Relaxed structures: Ti3GaO

Films of Ti3GaO with (110) faces were cut to different thicknesses. Each has the bulk's composition, and bare surfaces. Indices refer to the conventional cell of the ordered crystal (Cmcm). The in-plane lattice was held at the bulk's, and all atoms relaxed.

The (110) surface of Ti3GaO (Cmcm), 5.9 Å film, relaxed in r2SCAN:
20
Lattice="8.2249 0 0 0 5.4808 0 0 0 18.1514" pbc="T T F"
Ga 2.056 3.585 6.644
Ti 4.48 4.683 6.73
Ti 7.858 4.683 6.73
O 4.144 0.883 7.646
O 8.194 0.883 7.646
Ti 6.169 1.3 7.655
Ti 2.056 0.559 7.753
Ga 6.169 3.757 8.367
Ti 0.381 2.693 8.533
Ti 3.732 2.693 8.533
Ti 4.493 5.445 9.619
Ti 7.844 5.445 9.619
Ga 2.056 4.381 9.784
Ti 6.169 2.098 10.399
Ti 2.056 1.357 10.496
O 0.031 1.774 10.505
O 4.081 1.774 10.505
Ti 0.367 3.455 11.421
Ti 3.745 3.455 11.421
Ga 6.169 4.553 11.508

The (110) surface of Ti3GaO (Cmcm), 5.9 Å film, relaxed in PBEsol:
20
Lattice="8.2038 0 0 0 5.4275 0 0 0 18.1514" pbc="T T F"
Ga 2.051 3.53 6.669
Ti 4.466 4.619 6.755
Ti 7.84 4.619 6.755
O 4.126 0.874 7.638
O 8.179 0.874 7.638
Ti 6.153 1.271 7.673
Ti 2.051 0.571 7.751
Ga 6.153 3.731 8.399
Ti 0.363 2.657 8.54
Ti 3.738 2.657 8.54
Ti 4.465 5.402 9.611
Ti 7.84 5.402 9.611
Ga 2.051 4.328 9.752
Ti 6.153 2.06 10.4
Ti 2.051 1.361 10.478
O 0.024 1.758 10.513
O 4.078 1.758 10.513
Ti 0.364 3.44 11.396
Ti 3.738 3.44 11.396
Ga 6.153 4.529 11.482

The (110) surface of Ti3GaO (Cmcm), 8.9 Å film, relaxed in r2SCAN:
30
Lattice="8.2249 0 0 0 5.4808 0 0 0 21.1088" pbc="T T F"
Ga 2.056 3.564 6.669
Ti 4.497 4.674 6.722
Ti 7.841 4.674 6.722
O 4.143 0.897 7.609
O 8.195 0.897 7.609
Ti 6.169 1.352 7.565
Ti 2.056 0.548 7.727
Ga 6.169 3.773 8.39
Ti 0.376 2.685 8.56
Ti 3.736 2.685 8.56
Ti 4.471 0.02 9.523
Ti 7.867 0.02 9.523
Ga 2.056 4.366 9.75
Ti 6.169 2.164 10.474
Ti 2.056 1.379 10.635
O 0 1.771 10.554
O 4.112 1.771 10.554
Ga 6.169 4.658 11.359
Ti 0.358 3.523 11.586
Ti 3.754 3.523 11.586
Ti 4.489 0.858 12.549
Ti 7.848 0.858 12.549
Ga 2.056 5.251 12.719
Ti 6.169 2.995 13.382
Ti 2.056 2.191 13.543
O 0.03 2.646 13.5
O 4.082 2.646 13.5
Ti 0.384 4.35 14.386
Ti 3.728 4.35 14.386
Ga 6.169 5.459 14.439

The (110) surface of Ti3GaO (Cmcm), 8.9 Å film, relaxed in PBEsol:
30
Lattice="8.2038 0 0 0 5.4275 0 0 0 21.1088" pbc="T T F"
Ga 2.051 3.49 6.703
Ti 4.47 4.604 6.755
Ti 7.836 4.604 6.755
O 4.125 0.882 7.607
O 8.181 0.882 7.607
Ti 6.153 1.315 7.595
Ti 2.051 0.544 7.733
Ga 6.153 3.749 8.424
Ti 0.356 2.637 8.581
Ti 3.746 2.637 8.581
Ti 4.446 0.035 9.525
Ti 7.86 0.035 9.525
Ga 2.051 4.312 9.758
Ti 6.153 2.117 10.477
Ti 2.051 1.391 10.632
O 0 1.754 10.554
O 4.102 1.754 10.554
Ga 6.153 4.624 11.351
Ti 0.344 3.473 11.584
Ti 3.758 3.473 11.584
Ti 4.458 0.871 12.527
Ti 7.848 0.871 12.527
Ga 2.051 5.187 12.685
Ti 6.153 2.965 13.376
Ti 2.051 2.194 13.514
O 0.023 2.627 13.502
O 4.079 2.627 13.502
Ga 6.153 0.018 14.406
Ti 0.368 4.332 14.354
Ti 3.734 4.332 14.354

The (110) surface of Ti3GaO (Cmcm), 11.8 Å film, relaxed in r2SCAN:
40
Lattice="8.2249 0 0 0 5.4808 0 0 0 24.0662" pbc="T T F"
Ga 2.056 3.571 6.685
Ti 4.497 4.685 6.714
Ti 7.841 4.685 6.714
Ti 6.169 1.363 7.537
O 4.142 0.9 7.606
O 8.195 0.9 7.606
Ti 2.056 0.548 7.747
Ga 6.169 3.776 8.36
Ti 0.365 2.686 8.561
Ti 3.747 2.686 8.561
Ti 4.482 0.008 9.505
Ti 7.856 0.008 9.505
Ga 2.056 4.343 9.773
Ti 6.169 2.19 10.427
O 0 1.78 10.543
O 4.113 1.78 10.543
Ti 2.056 1.377 10.604
Ga 6.169 4.67 11.36
Ti 0.346 3.522 11.62
Ti 3.767 3.522 11.62
Ti 4.458 0.907 12.447
Ti 7.879 0.907 12.447
Ga 2.056 5.239 12.706
O 0 2.648 13.523
O 4.112 2.648 13.523
Ti 6.169 3.051 13.462
Ti 2.056 2.238 13.639
Ga 6.169 0.086 14.294
Ti 0.369 4.42 14.561
Ti 3.743 4.42 14.561
Ti 4.478 1.743 15.505
Ti 7.859 1.743 15.505
Ga 2.056 0.653 15.706
Ti 6.169 3.881 16.319
Ti 2.056 3.066 16.529
O 0.03 3.528 16.46
O 4.083 3.528 16.46
Ga 6.169 0.858 17.382
Ti 0.384 5.225 17.352
Ti 3.728 5.225 17.352

The (110) surface of Ti3GaO (Cmcm), 11.8 Å film, relaxed in PBEsol:
40
Lattice="8.2038 0 0 0 5.4275 0 0 0 24.0662" pbc="T T F"
Ga 2.051 3.501 6.735
Ti 4.467 4.618 6.757
Ti 7.839 4.618 6.757
O 4.123 0.889 7.615
O 8.183 0.889 7.615
Ti 6.153 1.324 7.583
Ti 2.051 0.55 7.767
Ga 6.153 3.753 8.402
Ti 0.343 2.642 8.596
Ti 3.759 2.642 8.596
Ti 4.451 0.021 9.519
Ti 7.855 0.021 9.519
Ga 2.051 4.287 9.79
Ti 6.153 2.143 10.439
Ti 2.051 1.372 10.616
O 0.002 1.762 10.552
O 4.1 1.762 10.552
Ga 6.153 4.636 11.358
Ti 0.329 3.469 11.625
Ti 3.772 3.469 11.625
Ti 4.431 0.917 12.441
Ti 7.874 0.917 12.441
Ga 2.051 5.177 12.708
O 4.104 2.624 13.514
O 8.202 2.624 13.514
Ti 6.153 3.013 13.45
Ti 2.051 2.243 13.627
Ga 6.153 0.099 14.276
Ti 0.349 4.365 14.547
Ti 3.753 4.365 14.547
Ti 4.444 1.744 15.47
Ti 7.861 1.744 15.47
Ga 2.051 0.633 15.665
Ti 6.153 3.836 16.299
Ti 2.051 3.062 16.483
O 0.021 3.497 16.451
O 4.081 3.497 16.451
Ga 6.153 0.885 17.332
Ti 0.365 5.196 17.309
Ti 3.737 5.196 17.309
